Relaxed structures from a DFT study of Ba on Sc's site in ScAl7N8 (Cm)

They can include metastable forms and reference structures, such as a clean host or a free molecule. Learned potentials proposed many of the starting structures, and made any amorphous part.

A periodic cell (Al56BaN64Sc7, atomic moments summing to 0.7 μB), relaxed in r2SCAN:
128
Lattice="-10.0372 -6.3218 -0.0035 10.0372 -6.3218 0.0035 0.0141 -6.3218 10.9645" pbc="T T T"
N 1.988 -9.496 0.027
N -7.524 -6.322 0.009
Al -5.081 -6.322 0.038
N -3.063 -6.322 0.014
N 2.08 -6.322 0.001
Al 5.053 -6.322 0.038
N 1.989 -3.147 0.028
Al 0.021 -9.457 0.068
Al 0.022 -3.188 0.069
Al -2.486 -7.903 0.94
Al 2.557 -7.889 0.949
Al 2.557 -4.755 0.95
Al -2.486 -4.741 0.94
Al 2.657 -11.053 0.979
Al -2.465 -11.031 0.964
N -0.594 -7.96 0.992
Al -7.38 -7.912 0.976
N -5.507 -7.869 1.024
Al 7.572 -7.934 0.968
N 4.439 -7.804 0.995
N -5.507 -4.774 1.024
N 4.439 -4.84 0.995
N -0.594 -4.684 0.993
N -0.639 -10.84 1.085
N -0.639 -1.805 1.086
Al 0.027 -7.919 2.747
Al 0.026 -4.724 2.747
Al -4.992 -11.083 2.754
N -3.094 -11.083 2.768
N 1.957 -11.051 2.759
Al 0.037 -11.032 2.762
Al -9.999 -7.934 2.759
N -8.08 -7.915 2.756
Al -4.945 -7.894 2.776
N -3.049 -7.891 2.773
N 1.94 -7.921 2.756
Al 5.045 -7.882 2.758
N 6.943 -7.883 2.771
N -3.049 -4.752 2.773
Al -4.946 -4.749 2.776
N 1.94 -4.723 2.757
N -5.628 -6.322 3.545
Al 2.523 -12.644 3.643
Al -2.496 -9.492 3.642
N -0.615 -9.47 3.571
Al 7.542 -9.474 3.645
Al 2.505 -6.322 3.637
N 4.383 -6.322 3.553
N -0.615 -3.174 3.572
Al -2.43 -12.644 3.655
N -0.509 -12.644 3.672
Al -7.447 -9.484 3.657
N -5.535 -9.487 3.671
Al 2.59 -9.482 3.66
N 4.502 -9.478 3.674
Al -2.42 -6.322 3.66
N -0.508 -6.322 3.653
Sc 0.018 -15.782 5.469
N -2.934 -12.643 5.483
Al 0.044 -12.644 5.514
N 1.998 -12.644 5.504
Sc 5.011 -12.643 5.485
N -7.954 -9.487 5.484
Al -4.98 -9.489 5.506
N -3.031 -9.492 5.493
Sc 0.018 -9.505 5.469
N 2.083 -9.478 5.488
Al 5.057 -9.476 5.509
N 7.006 -9.473 5.497
N -2.951 -6.322 5.481
Al 0.04 -6.322 5.477
N 1.99 -6.322 5.499
Sc 5.033 -6.322 5.477
Al -2.448 -14.208 6.423
Al 2.556 -14.24 6.432
Al -7.465 -11.054 6.419
Al -2.448 -11.079 6.424
Al 7.558 -11.065 6.411
Al 2.556 -11.046 6.432
Al -2.479 -7.899 6.408
Al 2.572 -7.912 6.423
N -0.591 -7.824 6.407
N -0.591 -4.819 6.406
N -0.567 -14.127 6.48
N -0.567 -11.16 6.48
N -5.589 -10.973 6.467
N 4.432 -10.964 6.464
N -5.604 -8.001 6.46
N 4.448 -7.991 6.47
Al -9.989 -11.013 8.125
Al 0.049 -7.954 8.129
Al -4.94 -14.253 8.211
N -3.044 -14.247 8.23
Al 0.036 -14.198 8.239
N 1.948 -14.214 8.25
N -8.097 -11.1 8.243
Al 0.036 -11.09 8.239
N 1.948 -11.074 8.249
Al -4.94 -11.034 8.211
N -3.044 -11.04 8.231
Al 5.026 -11.023 8.22
N 6.921 -11.019 8.216
Al -5.011 -7.942 8.216
N -3.115 -7.946 8.213
N 1.94 -7.866 8.247
N -0.803 -6.322 8.593
N -0.629 -12.644 9.031
N -5.65 -9.502 9.02
N 4.387 -9.464 9.023
Al -2.428 -15.808 9.136
N -0.504 -15.825 9.147
Al 2.512 -15.815 9.137
Al -7.317 -12.644 9.106
N -5.442 -12.644 9.083
Al -2.521 -12.644 9.137
Al 2.594 -12.644 9.146
N 4.518 -12.644 9.141
Al 7.382 -12.643 9.064
Al -2.428 -9.479 9.136
N -0.503 -9.463 9.148
Al 2.512 -9.473 9.137
Ba 0.119 -6.323 10.724
N -2.932 -15.801 10.949
N -2.932 -9.487 10.949
Sc 5.053 -15.782 10.953
Sc 0.018 -12.644 10.959
N 7.031 -12.644 10.959
Sc 5.053 -9.505 10.953

A periodic cell (Al56BaN64Sc7, charge +2, atomic moments summing to 2.2 μB), relaxed in r2SCAN:
128
Lattice="-10.0372 -6.3218 -0.0035 10.0372 -6.3218 0.0035 0.0141 -6.3218 10.9645" pbc="T T T"
N 1.995 -9.498 0.027
Al 0.073 -9.393 0.009
N -7.634 -6.322 0.004
Al -5.031 -6.321 0.03
N -3.04 -6.322 0.018
Sc -0.01 -6.322 0
N 2.067 -6.322 0.008
Al 5.021 -6.322 0.037
N 7.023 -6.322 0.02
Al 0.073 -3.252 0.008
N 1.996 -3.146 0.027
Al -2.499 -7.904 0.949
Al -2.499 -4.74 0.949
Al 2.662 -11.065 0.971
Al -2.592 -11.018 0.976
N -0.598 -7.984 0.998
Al -7.375 -7.9 0.967
Al 2.562 -7.884 0.96
Al 7.446 -7.947 0.979
N -5.515 -7.845 1.019
N 4.446 -7.808 1.001
N -5.515 -4.797 1.019
Al 2.562 -4.76 0.96
N 4.447 -4.835 1.001
N -0.598 -4.659 0.998
N -0.689 -10.729 1.145
N -0.689 -1.915 1.144
N -8.082 -7.908 2.749
Al -5.012 -11.081 2.772
N -3.107 -11.081 2.783
N 1.955 -11.058 2.753
Al 0.078 -11.036 2.848
Al -9.959 -7.93 2.843
Al -4.952 -7.89 2.775
N -3.055 -7.889 2.774
Al 0.033 -7.911 2.755
N 1.937 -7.921 2.762
Al 5.025 -7.883 2.775
N 6.93 -7.885 2.786
Al -4.952 -4.753 2.776
N -3.054 -4.754 2.774
Al 0.033 -4.733 2.754
N 1.937 -4.723 2.762
N -0.635 -9.481 3.547
N -5.627 -6.322 3.548
N -0.635 -3.163 3.546
N 4.374 -6.322 3.562
Al -2.451 -12.644 3.669
N -0.519 -12.644 3.658
Al 2.54 -12.644 3.652
Al -7.447 -9.488 3.666
N -5.54 -9.48 3.675
Al -2.527 -9.484 3.654
Al 2.59 -9.478 3.67
N 4.497 -9.485 3.678
Al 7.51 -9.481 3.657
Al -2.431 -6.322 3.671
N -0.514 -6.322 3.668
Al 2.499 -6.322 3.653
Sc -5.01 -12.644 5.484
N -2.934 -12.644 5.488
Al 0.047 -12.644 5.529
N 1.989 -12.644 5.499
Sc 5.011 -12.644 5.491
N -7.981 -9.488 5.484
Al -4.984 -9.485 5.515
N -3.027 -9.487 5.502
Sc -0.007 -9.483 5.48
N 2.057 -9.478 5.488
Al 5.053 -9.481 5.518
N 7.01 -9.479 5.506
Sc 10.03 -9.484 5.483
N -2.952 -6.322 5.49
Al 0.042 -6.322 5.501
N 1.981 -6.322 5.509
Al -2.455 -14.209 6.43
Al 2.55 -14.242 6.43
Al -7.469 -11.053 6.423
Al -2.455 -11.078 6.43
Al 7.548 -11.073 6.427
Al 2.55 -11.046 6.43
Al -2.489 -7.893 6.423
Al 2.568 -7.913 6.427
N -0.567 -14.136 6.474
N -0.567 -11.151 6.473
N -5.594 -10.971 6.469
N 4.427 -10.967 6.468
N -5.61 -7.999 6.465
N 4.443 -7.994 6.472
N -0.598 -7.809 6.454
N -0.598 -4.835 6.454
Al -4.947 -14.248 8.214
N -3.047 -14.246 8.236
Al 0.04 -14.195 8.232
N 1.945 -14.214 8.25
Al 0.041 -11.094 8.231
N 1.945 -11.074 8.249
Al -9.969 -11.011 8.156
Al -4.947 -11.04 8.214
N -3.047 -11.042 8.236
Al 5.024 -11.028 8.222
N 6.927 -11.028 8.233
Al 0.068 -7.955 8.16
Al -5.013 -7.939 8.219
N -3.11 -7.938 8.229
N -8.093 -11.095 8.251
N 1.945 -7.872 8.255
N -0.761 -6.322 8.711
N -0.619 -12.644 9.037
N -5.645 -9.5 9.018
N 4.392 -9.466 9.021
Al -2.441 -15.805 9.139
Al 2.525 -15.812 9.124
Al -7.337 -12.644 9.118
N -5.454 -12.644 9.102
Al -2.516 -12.644 9.132
Al 2.588 -12.644 9.146
N 4.516 -12.644 9.149
Al 7.377 -12.644 9.078
Al -2.44 -9.483 9.139
Al 2.525 -9.476 9.124
N -0.508 -15.823 9.159
N -0.508 -9.465 9.158
Sc 5.025 -15.797 10.949
Sc 5.025 -9.49 10.949
Ba 0.03 -6.322 10.916
N -2.953 -15.798 10.957
N -2.952 -9.489 10.956

A periodic cell (Al28BaN32Sc3, charge +3, net moment 4 μB), relaxed in HSE06:
64
Lattice="-5.0116 6.3218 5.4805 5.0116 6.3218 -5.4805 -5.0257 6.3218 -5.484" pbc="T T T"
Al 0.055 11.041 -8.118
N -0.649 9.482 -7.426
Al -2.526 9.48 -7.324
Al -2.456 12.643 -7.297
N -0.529 12.643 -7.31
Al -2.527 15.806 -7.324
N -2.607 6.322 -5.475
Al 0.047 6.321 -5.456
N 2.037 6.321 -5.465
N -3.034 9.465 -5.463
Sc -0.018 9.487 -5.507
N 2.027 9.494 -5.489
Al -4.959 9.569 -5.487
Sc -5.027 12.643 -5.479
N -2.964 12.643 -5.478
Al -4.96 15.717 -5.488
N -3.034 15.822 -5.463
N -0.522 7.816 -4.488
Al 2.417 7.95 -4.503
Al -2.382 7.968 -4.477
N -5.622 10.983 -4.504
Al -2.476 11.086 -4.539
N -0.594 11.143 -4.519
Al -2.476 14.201 -4.539
N -5.623 14.304 -4.504
N -5.712 8.227 -4.35
N -5.712 17.059 -4.351
Al -4.986 11.02 -2.758
Al 0.057 11.002 -2.807
Al -4.986 14.266 -2.759
N -3.072 4.73 -2.727
Al 0.028 4.775 -2.702
N 1.915 4.752 -2.69
N -3.073 7.913 -2.727
Al 0.028 7.868 -2.702
N 1.915 7.89 -2.69
N -3.1 11.025 -2.74
N -3.1 14.262 -2.74
Al -4.957 7.924 -2.637
N -0.746 12.643 -2.243
N -0.636 6.322 -1.915
N -5.661 9.483 -1.946
Al -7.35 12.643 -1.927
Al -2.654 12.643 -1.89
Al -2.441 3.149 -1.817
N -0.522 3.146 -1.813
Al -2.506 6.321 -1.83
Al -2.442 9.494 -1.817
N -0.523 9.497 -1.813
N -5.463 12.643 -1.837
Al -4.981 6.322 0.029
N -3.043 6.322 0.014
Sc -5.03 9.478 -0.027
N -2.985 9.472 -0.009
Al -2.478 4.733 0.925
Al -2.478 7.91 0.924
N -5.606 7.822 0.962
Al -7.393 10.997 1.003
Al -2.594 11.015 0.977
N -5.533 11.148 0.992
Al -4.955 7.962 2.673
N -3.071 4.768 2.765
N -3.071 7.875 2.765
Ba -4.99 6.321 5.439

A periodic cell (Al28BaN32Sc3, charge +2, net moment 3 μB), relaxed in HSE06:
64
Lattice="-5.0116 6.3218 5.4805 5.0116 6.3218 -5.4805 -5.0257 6.3218 -5.484" pbc="T T T"
Al 0.062 11.035 -8.123
N -0.647 9.475 -7.431
Al -2.525 9.472 -7.32
Al -2.448 12.643 -7.291
N -0.522 12.644 -7.315
N -2.599 6.321 -5.483
N 1.982 6.323 -5.464
N -3.029 9.457 -5.459
Sc -0.013 9.493 -5.507
N 2.033 9.504 -5.495
Al -4.953 9.565 -5.481
Sc -5.022 12.643 -5.478
N -2.959 12.644 -5.472
Al -4.953 15.724 -5.482
N -3.029 15.829 -5.46
Al -0.073 6.321 -5.448
Al -2.36 7.898 -4.518
N -0.486 7.86 -4.458
Al 2.387 7.943 -4.51
N -5.619 10.983 -4.508
Al -2.474 11.075 -4.541
N -0.592 11.148 -4.523
Al -2.473 14.212 -4.54
N -5.618 14.305 -4.509
N -5.732 8.235 -4.344
N -5.732 17.053 -4.343
Al -4.985 11.027 -2.762
Al 0.058 11.007 -2.81
Al -4.985 14.259 -2.763
N -3.065 4.736 -2.739
Al 0.039 4.764 -2.691
N 1.927 4.752 -2.679
N -3.065 7.908 -2.739
Al 0.039 7.879 -2.692
N 1.926 7.89 -2.678
N -3.098 11.018 -2.744
N -3.098 14.268 -2.744
Al -4.95 7.93 -2.643
N -0.769 12.643 -2.254
N -0.627 6.322 -1.912
N -5.66 9.489 -1.95
Al -7.348 12.643 -1.851
N -5.447 12.643 -1.874
Al -2.687 12.643 -1.878
N -0.52 3.135 -1.804
Al -2.44 3.158 -1.827
Al -2.5 6.322 -1.837
Al -7.537 9.493 -1.84
Al -2.441 9.485 -1.825
N -0.521 9.507 -1.805
Al -4.977 6.321 0.023
N -3.04 6.322 0.011
Sc -5.025 9.472 -0.027
N -2.979 9.461 -0.012
Ba -0.004 12.642 -0.047
Al -2.475 4.736 0.933
Al -2.474 7.906 0.933
N -5.603 7.816 0.956
Al -2.624 11.024 0.969
Al -7.371 11.065 0.962
N -5.497 11.104 1.023
Al -4.954 7.957 2.67
N -3.071 4.772 2.764
N -3.071 7.871 2.764

A periodic cell (Al28BaN32Sc3, charge +1), relaxed in HSE06:
64
Lattice="-5.0116 6.3218 5.4805 5.0116 6.3218 -5.4805 -5.0257 6.3218 -5.484" pbc="T T T"
Al 0.011 11.008 -8.217
N -0.645 9.451 -7.399
Al -2.515 9.463 -7.318
Al -2.441 12.628 -7.292
N -0.523 12.628 -7.308
Al -2.536 15.802 -7.3
N 1.97 6.323 -5.466
N -3.044 9.447 -5.452
Sc -0.003 9.498 -5.504
N 2.04 9.502 -5.485
Al -4.97 9.575 -5.47
N -2.954 12.634 -5.471
Sc -5.017 12.656 -5.484
N -3.043 15.818 -5.455
Al -0.08 6.311 -5.438
Al -5.008 15.8 -5.419
Al -2.345 7.895 -4.509
Al 2.377 7.93 -4.503
N -5.622 11.001 -4.505
Al -2.478 11.067 -4.538
N -0.598 11.149 -4.514
Al -2.481 14.217 -4.55
N -5.617 14.289 -4.503
N -0.474 7.862 -4.448
N -5.669 17.201 -4.431
N -5.757 8.265 -4.309
Al -4.987 11.02 -2.762
Al 0.048 10.993 -2.796
Al -4.988 14.259 -2.76
N -3.079 4.719 -2.729
N 1.937 4.741 -2.684
Al 0.051 4.755 -2.701
N -3.071 7.895 -2.737
Al 0.036 7.875 -2.676
N 1.921 7.879 -2.667
N -3.103 11.003 -2.744
N -3.098 14.264 -2.747
Al -4.961 7.914 -2.631
N -0.795 12.631 -2.293
N -0.636 6.307 -1.918
N -5.664 9.487 -1.942
Al -7.337 12.634 -1.853
N -5.442 12.633 -1.875
Al -2.7 12.636 -1.875
N -0.524 3.126 -1.801
Al -2.452 3.158 -1.825
Al -2.515 6.298 -1.837
Al -2.437 9.473 -1.819
N -0.524 9.491 -1.801
Ba 0.056 0.157 -0.122
Al -4.985 6.316 0.016
N -3.047 6.317 0.016
Sc -5.004 9.488 -0.022
N -2.963 9.459 -0.01
N -7.556 12.637 0
Al -2.476 4.738 0.939
N -5.606 7.823 0.937
Al -2.464 7.905 0.935
Al -2.486 11.026 0.965
Al -7.399 11.051 0.968
N -5.519 11.094 1.032
Al -4.967 7.951 2.651
N -3.075 4.763 2.772
N -3.08 7.86 2.768

A periodic cell (Al28BaN32Sc3, charge -1), relaxed in HSE06:
64
Lattice="-5.0116 6.3218 5.4805 5.0116 6.3218 -5.4805 -5.0257 6.3218 -5.484" pbc="T T T"
Al -0.017 10.999 -8.198
N -0.655 9.431 -7.379
Al -2.534 9.459 -7.308
Al -2.436 12.643 -7.297
N -0.527 12.643 -7.32
N 1.929 6.322 -5.464
N -3.064 9.451 -5.452
Sc 0.03 9.48 -5.496
N 2.058 9.513 -5.5
Sc -5.01 12.643 -5.499
N -2.949 12.643 -5.473
N -3.064 15.836 -5.452
Al -0.162 6.322 -5.446
Al -5.04 9.501 -5.421
Al -5.04 15.786 -5.421
N -0.593 11.13 -4.565
Al -2.347 7.921 -4.509
Al 2.489 7.921 -4.518
N -5.621 11.024 -4.509
Al -2.469 11.066 -4.545
Al -2.469 14.221 -4.545
N -5.621 14.262 -4.509
N -0.483 7.884 -4.425
N -5.741 8.18 -4.371
N -5.741 17.106 -4.371
Al -4.979 11.032 -2.765
N -3.098 11.006 -2.751
Al -0.016 11.093 -2.794
Al -4.979 14.254 -2.765
N -3.098 14.28 -2.751
N -3.094 4.734 -2.745
Al 0.048 4.746 -2.678
N 1.928 4.751 -2.663
N -3.094 7.909 -2.745
Al 0.048 7.897 -2.678
N 1.929 7.892 -2.663
Al -5.029 7.966 -2.717
N -0.784 12.643 -2.202
N -0.652 6.322 -1.927
N -5.666 9.534 -1.899
Al -7.332 12.643 -1.882
N -5.445 12.643 -1.912
Al -2.588 12.643 -1.865
N -0.528 3.138 -1.808
Al -2.441 3.164 -1.831
Al -2.536 6.321 -1.847
Al -7.545 9.506 -1.827
Al -2.441 9.479 -1.832
N -0.528 9.505 -1.808
Al -5.002 6.322 0.005
N -3.057 6.322 0.008
Sc -4.982 9.485 -0.016
N -2.954 9.452 -0.02
Ba -9.85 12.643 -0.039
N -7.379 12.643 -0.012
Al -2.472 4.738 0.938
N -5.604 7.835 0.915
Al -2.472 7.905 0.938
Al -7.359 11.043 0.972
Al -2.523 11.043 0.962
N -5.495 11.081 1.055
Al -5.027 7.872 2.687
N -3.094 4.777 2.759
N -3.094 7.866 2.759

A periodic cell (Al28BaN32Sc3, net moment 1 μB), relaxed in HSE06:
64
Lattice="-5.0116 6.3218 5.4805 5.0116 6.3218 -5.4805 -5.0257 6.3218 -5.484" pbc="T T T"
Al 0 11.022 -8.199
N -0.649 9.45 -7.382
Al -2.523 9.473 -7.299
Al -2.436 12.644 -7.292
N -0.527 12.643 -7.305
N -2.493 6.321 -5.475
N 1.962 6.321 -5.465
Sc 0.023 9.477 -5.494
N 2.06 9.506 -5.484
Sc -5.014 12.643 -5.487
N -2.952 12.643 -5.468
Al -0.108 6.322 -5.427
Al -5.021 9.495 -5.408
N -3.057 9.456 -5.449
Al -5.021 15.792 -5.408
N -3.057 15.831 -5.449
Al -2.378 7.909 -4.499
Al 2.51 7.93 -4.504
N -5.617 11.012 -4.501
Al -2.484 11.062 -4.549
N -0.601 11.141 -4.543
Al -2.484 14.225 -4.549
N -5.617 14.275 -4.501
N -0.504 7.872 -4.435
N -5.697 8.127 -4.389
N -5.697 17.159 -4.389
Al -4.992 11.02 -2.757
Al 0.034 11.002 -2.822
Al -4.991 14.267 -2.757
N -3.084 4.729 -2.722
Al 0.045 4.758 -2.684
N 1.93 4.752 -2.669
Al -5.012 7.944 -2.718
N -3.085 7.915 -2.722
Al 0.045 7.885 -2.684
N 1.929 7.891 -2.669
N -3.104 11.009 -2.747
N -3.103 14.277 -2.747
N -0.823 12.643 -2.356
N -0.645 6.322 -1.917
N -5.661 9.515 -1.901
Al -7.327 12.643 -1.856
N -5.439 12.643 -1.877
Al -2.708 12.643 -1.871
N -0.526 3.138 -1.798
Al -2.445 3.166 -1.819
Al -2.529 6.322 -1.838
Al -7.535 9.492 -1.818
Al -2.445 9.476 -1.819
N -0.527 9.505 -1.799
Al -4.994 6.322 0.003
N -3.054 6.322 0.019
Sc -4.989 9.488 -0.014
N -2.952 9.459 -0.003
Al -2.463 4.74 0.939
N -5.612 7.824 0.937
Al -2.463 7.903 0.939
Al -2.502 11.035 0.976
Al -7.39 11.056 0.982
N -5.515 11.093 1.046
Al -4.978 7.962 2.658
N -3.083 4.777 2.77
N -3.083 7.866 2.77
Ba -4.911 6.321 5.275

A periodic cell (Al28BaN32Sc3, charge +1), relaxed in HSE06:
64
Lattice="-5.0116 6.3218 5.4805 5.0116 6.3218 -5.4805 -5.0257 6.3218 -5.484" pbc="T T T"
Al 0.029 11.041 -8.172
N -0.648 9.471 -7.392
Al -2.522 9.478 -7.299
Al -2.439 12.643 -7.287
N -0.526 12.643 -7.302
N 2.007 6.322 -5.478
N -3.052 9.455 -5.45
Sc 0.018 9.455 -5.501
N 2.073 9.479 -5.464
Sc -5.024 12.644 -5.47
N -2.963 12.643 -5.468
N -2.733 6.321 -5.42
Al 0.009 6.323 -5.417
Al -4.991 9.494 -5.422
Al -4.991 15.794 -5.422
N -3.051 15.831 -5.45
Al -2.487 11.064 -4.554
N -0.601 11.129 -4.568
Al -2.485 14.223 -4.554
N -0.536 7.835 -4.455
Al -2.42 7.909 -4.481
Al 2.533 7.921 -4.493
N -5.616 10.986 -4.494
N -5.614 14.301 -4.494
N -5.624 8.056 -4.398
N -5.624 17.231 -4.4
Al 0.042 10.998 -2.851
N -3.07 4.724 -2.692
Al 0.038 4.762 -2.695
N 1.931 4.753 -2.683
Al -4.981 7.924 -2.691
N -3.069 7.919 -2.692
Al 0.039 7.88 -2.694
N 1.932 7.889 -2.682
Al -5.001 11.014 -2.746
N -3.11 11.011 -2.745
Al -5.001 14.273 -2.745
N -3.11 14.274 -2.746
N -0.797 12.642 -2.382
N -0.628 6.321 -1.907
N -5.659 9.495 -1.911
Al -2.687 12.643 -1.913
N -0.519 3.126 -1.805
Al -2.437 3.157 -1.808
Al -2.51 6.322 -1.819
Al -7.533 9.486 -1.818
Al -2.437 9.486 -1.807
N -0.518 9.516 -1.806
Al -7.364 12.643 -1.833
N -5.474 12.643 -1.822
Ba -0.025 12.646 -0.352
Al -4.989 6.32 0.003
N -3.044 6.322 0.032
Sc -4.994 9.509 -0.019
N -2.938 9.486 0.018
Al -2.463 4.733 0.945
N -5.611 7.834 0.912
Al -2.462 7.91 0.945
Al -2.477 11.045 0.987
Al -7.432 11.055 1
N -5.548 11.132 1.024
Al -4.97 7.967 2.629
N -3.081 4.776 2.778
N -3.082 7.866 2.778

A periodic cell (Al28BaN32Sc3, charge +3, net moment 4 μB), relaxed in DD-RSH-CAM:
64
Lattice="-5.0116 6.3218 5.4805 5.0116 6.3218 -5.4805 -5.0257 6.3218 -5.484" pbc="T T T"
Al 0.052 11.036 -8.113
N -0.647 9.479 -7.424
Al -2.523 9.48 -7.324
Al -2.454 12.643 -7.296
N -0.529 12.643 -7.312
Al -2.524 15.807 -7.324
N -2.615 6.321 -5.476
Al 0.048 6.321 -5.453
N 2.04 6.321 -5.464
N -3.036 9.465 -5.463
Sc -0.015 9.485 -5.505
N 2.032 9.493 -5.489
Al -4.961 9.575 -5.487
Sc -5.027 12.643 -5.479
N -2.963 12.643 -5.478
Al -4.961 15.712 -5.487
N -3.036 15.822 -5.463
N -0.525 7.814 -4.488
Al -2.38 7.97 -4.475
Al 2.413 7.951 -4.502
N -5.621 10.983 -4.502
Al -2.472 11.087 -4.54
N -0.594 11.143 -4.52
Al -2.473 14.2 -4.54
N -5.621 14.304 -4.502
N -5.713 8.228 -4.351
N -5.713 17.059 -4.351
Al -4.987 11.019 -2.757
Al 0.056 11 -2.813
Al -4.987 14.267 -2.758
N -3.076 4.731 -2.728
Al 0.029 4.778 -2.706
N 1.915 4.751 -2.69
N -3.076 7.912 -2.728
Al 0.029 7.866 -2.706
N 1.915 7.891 -2.69
N -3.101 11.026 -2.741
N -3.1 14.261 -2.741
Al -4.959 7.929 -2.632
N -0.748 12.643 -2.241
N -0.636 6.322 -1.917
N -5.66 9.486 -1.943
Al -7.348 12.643 -1.934
Al -2.66 12.644 -1.891
Al -2.44 3.149 -1.818
N -0.522 3.147 -1.814
Al -2.504 6.321 -1.831
Al -2.441 9.494 -1.818
N -0.523 9.496 -1.814
N -5.466 12.643 -1.835
Al -4.982 6.322 0.031
N -3.042 6.322 0.013
Sc -5.027 9.48 -0.025
N -2.98 9.472 -0.008
Al -2.474 4.733 0.924
Al -2.474 7.91 0.924
N -5.605 7.822 0.961
Al -7.391 10.995 1.006
Al -2.598 11.014 0.978
N -5.537 11.15 0.992
Al -4.956 7.964 2.668
N -3.074 4.767 2.765
N -3.073 7.876 2.765
Ba -4.996 6.321 5.44

A periodic cell (Al28BaN32Sc3, charge +2, net moment 3 μB), relaxed in DD-RSH-CAM:
64
Lattice="-5.0116 6.3218 5.4805 5.0116 6.3218 -5.4805 -5.0257 6.3218 -5.484" pbc="T T T"
Al 0.06 11.03 -8.117
N -0.646 9.473 -7.427
Al -2.522 9.472 -7.32
Al -2.447 12.643 -7.291
N -0.523 12.644 -7.317
N -2.604 6.321 -5.483
N 1.982 6.323 -5.463
N -3.029 9.458 -5.459
Sc -0.011 9.491 -5.505
N 2.037 9.503 -5.494
Al -4.954 9.572 -5.482
Sc -5.022 12.643 -5.477
N -2.958 12.644 -5.473
Al -4.954 15.717 -5.483
N -3.03 15.828 -5.46
Al -0.078 6.321 -5.447
Al -2.36 7.896 -4.518
N -0.489 7.858 -4.458
Al 2.385 7.943 -4.51
N -5.618 10.983 -4.506
Al -2.471 11.077 -4.541
N -0.592 11.148 -4.525
Al -2.47 14.211 -4.54
N -5.617 14.305 -4.507
N -5.732 8.237 -4.343
N -5.731 17.05 -4.342
Al -4.986 11.027 -2.761
Al 0.058 11.005 -2.815
Al -4.986 14.26 -2.762
N -3.067 4.736 -2.74
Al 0.039 4.766 -2.694
N 1.927 4.751 -2.68
N -3.068 7.908 -2.739
Al 0.039 7.877 -2.696
N 1.926 7.891 -2.679
N -3.098 11.02 -2.745
N -3.098 14.266 -2.744
Al -4.952 7.935 -2.637
N -0.769 12.643 -2.254
N -0.627 6.322 -1.913
N -5.658 9.492 -1.946
Al -7.347 12.643 -1.85
N -5.449 12.643 -1.874
Al -2.691 12.643 -1.878
N -0.52 3.136 -1.805
Al -2.439 3.157 -1.828
Al -2.5 6.322 -1.838
Al -7.534 9.494 -1.84
Al -2.44 9.486 -1.826
N -0.521 9.506 -1.806
Al -4.978 6.321 0.026
N -3.039 6.321 0.01
Sc -5.022 9.474 -0.025
N -2.974 9.462 -0.011
Ba -0.002 12.642 -0.046
Al -2.471 4.736 0.933
Al -2.47 7.906 0.933
N -5.603 7.816 0.955
Al -2.626 11.024 0.969
Al -7.371 11.067 0.962
N -5.501 11.106 1.024
Al -4.954 7.959 2.665
N -3.073 4.772 2.764
N -3.073 7.872 2.765

A periodic cell (Al28BaN32Sc3, charge +1, net moment 2 μB), relaxed in DD-RSH-CAM:
64
Lattice="-5.0116 6.3218 5.4805 5.0116 6.3218 -5.4805 -5.0257 6.3218 -5.484" pbc="T T T"
Al 0.01 11.006 -8.216
N -0.645 9.45 -7.4
Al -2.513 9.465 -7.319
Al -2.44 12.629 -7.292
N -0.524 12.63 -7.308
Al -2.532 15.803 -7.3
N 1.969 6.322 -5.465
N -3.043 9.449 -5.454
Sc -0.002 9.497 -5.505
N 2.042 9.501 -5.486
Al -4.969 9.577 -5.473
N -2.953 12.635 -5.471
Sc -5.016 12.655 -5.484
N -3.042 15.817 -5.455
Al -0.087 6.311 -5.437
Al -5.009 15.797 -5.417
Al -2.346 7.894 -4.51
Al 2.375 7.929 -4.504
N -5.621 10.997 -4.505
Al -2.474 11.07 -4.538
N -0.597 11.147 -4.516
Al -2.478 14.216 -4.549
N -5.617 14.287 -4.503
N -0.478 7.862 -4.447
N -5.671 17.192 -4.427
N -5.756 8.265 -4.31
Al -4.988 11.018 -2.762
Al 0.048 10.991 -2.801
Al -4.99 14.259 -2.762
N -3.08 4.72 -2.73
N 1.936 4.742 -2.685
Al 0.051 4.759 -2.704
N -3.073 7.895 -2.737
Al 0.036 7.875 -2.679
N 1.921 7.881 -2.669
N -3.104 11.006 -2.744
N -3.099 14.263 -2.746
Al -4.962 7.919 -2.627
N -0.795 12.631 -2.292
N -0.636 6.309 -1.918
N -5.662 9.489 -1.936
Al -7.337 12.635 -1.852
N -5.445 12.632 -1.877
Al -2.705 12.637 -1.874
N -0.524 3.128 -1.803
Al -2.45 3.158 -1.827
Al -2.514 6.299 -1.838
Al -2.436 9.474 -1.82
N -0.525 9.492 -1.803
Ba 0.051 0.149 -0.117
Al -4.986 6.315 0.019
N -3.046 6.316 0.015
Sc -5.002 9.489 -0.018
N -2.961 9.458 -0.011
N -7.556 12.638 -0.001
Al -2.473 4.736 0.938
N -5.605 7.821 0.941
Al -2.461 7.904 0.933
Al -2.485 11.022 0.966
Al -7.398 11.054 0.967
N -5.523 11.097 1.033
Al -4.965 7.952 2.651
N -3.076 4.762 2.771
N -3.08 7.862 2.766
